Relaxed surfaces of HfTi2 (P6/mmm)

Miller indices refer to the conventional cell with roughly a = 4.7 Å, c = 3.0 Å. A slab's termination, or an adsorbate's site, needn't be the most stable one. Unless it was free, the lattice is the bulk crystal's, which may come from another functional.

A (10-11) slab (5 Hf and 10 Ti atoms), relaxed in r2SCAN:
15
Lattice="4.738 0 0 2.369 5.056 0 0 0 25.3888" pbc="T T F"
Ti 4.738 4.846 7.612
Hf 4.738 1.674 7.973
Ti 2.369 3.668 8.374
Ti 2.369 1.486 9.89
Hf 4.738 3.41 10.293
Ti 4.738 0.359 10.69
Ti 2.369 3.222 12.301
Hf 2.369 0.122 12.694
Ti 4.738 2.079 13.088
Ti 2.369 4.941 14.699
Hf 2.369 1.89 15.096
Ti 4.738 3.814 15.499
Ti 4.738 1.632 17.014
Hf 2.369 3.626 17.416
Ti 2.369 0.454 17.78

A (11-20) slab (5 Hf and 10 Ti atoms), relaxed in r2SCAN:
15
Lattice="2.9541 0 0 0 8.2064 0 0 0 24.4759" pbc="T T F"
Ti 1.477 1.365 7.567
Ti 1.477 6.842 7.567
Hf 0 4.104 7.727
Hf 0 0 9.824
Ti 1.477 2.733 9.858
Ti 1.477 5.473 9.858
Ti 1.477 1.354 12.238
Hf 0 4.103 12.238
Ti 1.477 6.852 12.238
Ti 1.477 2.733 14.618
Ti 1.477 5.473 14.618
Hf 0 0 14.652
Hf 0 4.104 16.749
Ti 1.477 1.365 16.908
Ti 1.477 6.842 16.909

A (20-21) slab (7 Hf and 14 Ti atoms), relaxed in r2SCAN:
21
Lattice="4.738 0 0 2.369 7.1933 0 0 0 25.6722" pbc="T T F"
Ti 2.369 7.038 7.637
Hf 4.738 4.732 7.917
Ti 2.369 2.748 8.107
Ti 4.738 2.077 9.298
Hf 2.369 0.038 9.468
Ti 2.369 5.267 9.663
Ti 4.738 4.51 10.881
Hf 2.369 2.48 11.18
Ti 4.738 0.498 11.43
Ti 4.738 6.922 12.567
Hf 2.369 4.939 12.836
Ti 4.738 2.956 13.106
Ti 2.369 2.186 14.242
Hf 4.738 0.204 14.492
Ti 4.738 5.367 14.792
Ti 2.369 4.61 16.009
Hf 4.738 2.646 16.205
Ti 2.369 0.607 16.374
Ti 2.369 7.13 17.565
Hf 4.738 5.145 17.755
Ti 2.369 2.84 18.037

A (11-22) slab (9 Hf and 18 Ti atoms), relaxed in r2SCAN:
27
Lattice="5.5835 0 0 0 8.2064 0 0 0 25.0271" pbc="T T F"
Ti 1.25 1.339 7.624
Ti 1.244 6.864 7.622
Hf 4.001 8.204 7.605
Ti 4.782 2.66 8.826
Hf 1.947 4.106 8.755
Ti 4.781 5.544 8.827
Hf 5.539 0 10.022
Ti 2.782 1.369 10.011
Ti 2.781 6.84 10.011
Hf 3.559 4.103 11.234
Ti 0.788 2.752 11.252
Ti 0.788 5.452 11.253
Hf 1.563 0.001 12.514
Ti 4.355 1.381 12.514
Ti 4.355 6.83 12.514
Ti 2.337 2.752 13.775
Hf 5.151 4.103 13.793
Ti 2.337 5.452 13.774
Hf 3.171 0 15.005
Ti 0.344 1.369 15.016
Ti 0.345 6.84 15.016
Ti 3.928 2.66 16.201
Ti 3.928 5.544 16.2
Hf 1.179 4.106 16.272
Ti 1.876 1.339 17.403
Ti 1.882 6.864 17.405
Hf 4.709 8.204 17.423

A (0001) slab (4 Hf and 8 Ti atoms), relaxed in r2SCAN with the first 6 atoms held:
12
Lattice="4.738 0 0 -2.369 4.1032 0 0 0 25.3394" pbc="T T F"
Hf 0 0 10.454
Ti 2.369 1.368 11.931
Ti 0 2.735 11.931
Hf 0 0 13.408
Ti 2.369 1.368 14.885
Ti 0 2.735 14.885
Hf 0 0 7.592
Ti 2.369 1.368 8.986
Ti 0 2.735 8.985
Hf 0 0 16.425
Ti 2.369 1.368 17.603
Ti 0 2.735 17.599

A (11-21) slab (12 Hf and 24 Ti atoms), relaxed in r2SCAN:
36
Lattice="5.5835 0 0 0.8945 11.131 0 0 0 26.0888" pbc="T T F"
Hf 5.473 0.083 7.744
Ti 2.759 0.979 8.544
Ti 4.788 2.865 8.538
Ti 3.222 6.499 8.534
Ti 5.391 8.415 8.534
Hf 2.498 9.423 9.315
Hf 1.984 3.874 9.381
Ti 0.781 1.156 10.296
Ti 4.771 4.866 10.286
Ti 1.244 6.74 10.301
Ti 5.291 10.428 10.303
Hf 4.047 7.733 11.146
Hf 3.532 2.196 11.221
Ti 0.775 3.196 12.106
Ti 2.789 5.037 12.093
Ti 1.256 8.744 12.124
Ti 3.242 10.591 12.129
Hf 5.584 6.05 13.027
Hf 5.137 0.483 13.059
Ti 2.348 1.496 13.993
Ti 4.363 3.337 13.98
Ti 2.79 7.073 13.957
Ti 4.776 8.92 13.963
Hf 1.605 4.337 14.865
Hf 1.985 9.931 14.94
Ti 0.367 1.667 15.8
Ti 4.357 5.377 15.79
Ti 0.741 7.236 15.783
Ti 4.788 10.924 15.785
Hf 3.153 2.659 16.706
Hf 3.534 8.241 16.771
Ti 0.35 3.668 17.548
Ti 2.378 5.554 17.542
Ti 1.917 0.033 17.552
Ti 6.225 9.249 17.552
Hf 5.248 6.45 18.342

A (10-12) slab (16 Hf and 32 Ti atoms), relaxed in r2SCAN:
48
Lattice="4.738 0 0 0 17.4438 0 0 0 26.118" pbc="T T F"
Hf 0 17.22 7.746
Ti 0 2.99 8.141
Ti 0 12.193 8.143
Ti 2.369 1.707 8.551
Ti 2.369 10.747 8.573
Hf 2.369 13.829 8.787
Hf 2.369 4.727 8.987
Ti 2.369 7.86 9.445
Ti 2.369 16.725 9.481
Ti 0 6.553 9.887
Ti 0 15.353 9.874
Hf 0 9.728 10.107
Hf 0 0.952 10.36
Ti 0 12.803 10.722
Ti 0 4.056 10.79
Ti 2.369 11.562 11.109
Ti 2.369 2.765 11.283
Hf 2.369 5.81 11.677
Hf 2.369 14.619 11.658
Ti 2.369 8.937 12.031
Ti 2.369 0.238 12.251
Ti 0 7.644 12.519
Ti 0 16.375 12.656
Hf 0 10.686 12.958
Hf 0 2.038 13.16
Ti 0 13.794 13.462
Ti 0 5.08 13.598
Ti 2.369 12.487 13.867
Ti 2.369 3.788 14.086
Hf 2.369 6.915 14.44
Hf 2.369 15.55 14.459
Ti 2.369 9.959 14.834
Ti 2.369 1.163 15.009
Ti 0 8.669 15.327
Ti 0 17.366 15.397
Hf 0 11.773 15.758
Hf 0 2.998 16.011
Ti 0 6.172 16.23
Ti 0 14.814 16.243
Ti 2.369 13.444 16.637
Ti 2.369 4.864 16.672
Hf 2.369 7.998 17.129
Hf 2.369 16.341 17.33
Ti 2.369 1.976 17.545
Ti 2.369 11.017 17.567
Ti 0 0.533 17.976
Ti 0 9.734 17.978
Hf 0 12.947 18.372

A (21-30) slab (14 Hf and 28 Ti atoms), relaxed in r2SCAN:
42
Lattice="2.9541 0 0 0 25.0709 0 0 0 25.856" pbc="T T F"
Hf 0 0.145 7.823
Ti 1.477 22.554 8.089
Ti 1.477 9.827 8.176
Ti 1.477 19.76 8.525
Ti 1.477 7.121 8.631
Hf 0 4.449 9.207
Hf 0 17.077 9.184
Ti 1.477 14.308 9.535
Ti 1.477 1.797 9.749
Ti 1.477 11.639 10.119
Ti 1.477 24.223 10.12
Hf 0 21.493 10.525
Hf 0 8.974 10.573
Ti 1.477 18.818 11.035
Ti 1.477 6.226 11.1
Ti 1.477 16.104 11.523
Ti 1.477 3.589 11.666
Hf 0 13.408 12.064
Hf 0 0.885 12.274
Ti 1.477 10.752 12.667
Ti 1.477 23.254 12.704
Ti 1.477 20.619 13.142
Ti 1.477 8.051 13.18
Hf 0 17.918 13.573
Hf 0 5.394 13.783
Ti 1.477 15.213 14.18
Ti 1.477 2.698 14.324
Ti 1.477 12.576 14.747
Ti 1.477 25.055 14.812
Hf 0 9.828 15.274
Hf 0 22.38 15.321
Ti 1.477 7.163 15.728
Ti 1.477 19.65 15.727
Ti 1.477 17.005 16.097
Ti 1.477 4.494 16.312
Hf 0 14.354 16.64
Hf 0 1.725 16.663
Ti 1.477 11.682 17.216
Ti 1.477 24.113 17.32
Ti 1.477 8.975 17.671
Ti 1.477 21.319 17.757
Hf 0 18.657 18.023

A (30-31) slab (18 Hf and 36 Ti atoms), relaxed in r2SCAN:
54
Lattice="4.738 0 0 0 19.5323 0 0 0 26.1704" pbc="T T F"
Ti 0 0.462 7.621
Ti 2.369 3.166 7.621
Hf 0 7.867 8.329
Hf 2.369 17.734 8.27
Ti 2.369 12.921 8.809
Ti 0 15.794 8.79
Ti 0 2.883 8.912
Ti 2.369 5.982 8.859
Hf 2.369 0.911 9.405
Hf 0 10.611 9.504
Ti 2.369 8.736 9.907
Ti 0 18.543 9.909
Ti 0 5.532 10.008
Ti 2.369 15.345 10.073
Hf 2.369 3.63 10.586
Hf 0 13.395 10.592
Ti 2.369 11.507 11.15
Ti 0 8.238 11.183
Ti 2.369 18.009 11.224
Ti 0 1.686 11.273
Hf 2.369 6.296 11.899
Hf 0 16.063 11.875
Ti 2.369 1.133 12.502
Ti 0 4.386 12.483
Ti 0 10.925 12.467
Ti 2.369 14.176 12.461
Hf 2.369 8.999 13.086
Hf 0 18.765 13.086
Ti 2.369 3.823 13.71
Ti 0 7.075 13.705
Ti 0 13.613 13.688
Ti 2.369 16.865 13.67
Hf 0 1.936 14.296
Hf 2.369 11.703 14.273
Ti 0 16.312 14.9
Ti 2.369 19.522 14.947
Ti 2.369 6.491 15.022
Ti 0 9.76 14.989
Hf 0 4.604 15.579
Hf 2.369 14.369 15.585
Ti 2.369 2.654 16.099
Ti 0 12.467 16.162
Ti 2.369 9.264 16.266
Ti 0 18.989 16.262
Hf 0 7.388 16.669
Hf 2.369 17.089 16.765
Ti 2.369 12.018 17.314
Ti 0 15.115 17.261
Ti 0 2.205 17.382
Ti 2.369 5.079 17.362
Hf 0 10.133 17.844
Hf 2.369 0.265 17.902
Ti 2.369 14.838 18.55
Ti 0 17.535 18.55

A (21-31) slab (8 Hf and 16 Ti atoms), relaxed in r2SCAN:
24
Lattice="5.5835 0 0 1.1157 7.4907 0 0 0 25.0697" pbc="T T F"
Ti 3.757 6.787 7.633
Hf 1.456 2.029 7.918
Ti 6.021 5.024 8.086
Ti 4.331 1.31 8.866
Hf 3.17 4.16 9.095
Ti 1.887 7.043 9.41
Ti 5.957 3.447 10.229
Hf 4.713 6.28 10.45
Ti 2.371 1.667 10.679
Ti 1.921 5.53 11.626
Hf 5.129 0.899 11.852
Ti 3.92 3.754 12.079
Ti 2.333 0.139 12.99
Hf 1.124 2.996 13.216
Ti 5.448 5.855 13.442
Ti 3.882 2.227 14.388
Hf 2.656 5.105 14.619
Ti 0.296 0.448 14.839
Ti 5.482 4.339 15.659
Hf 4.198 7.225 15.973
Ti 1.922 2.583 16.202
Ti 1.349 6.363 16.981
Hf 4.794 1.866 17.152
Ti 3.607 4.598 17.438
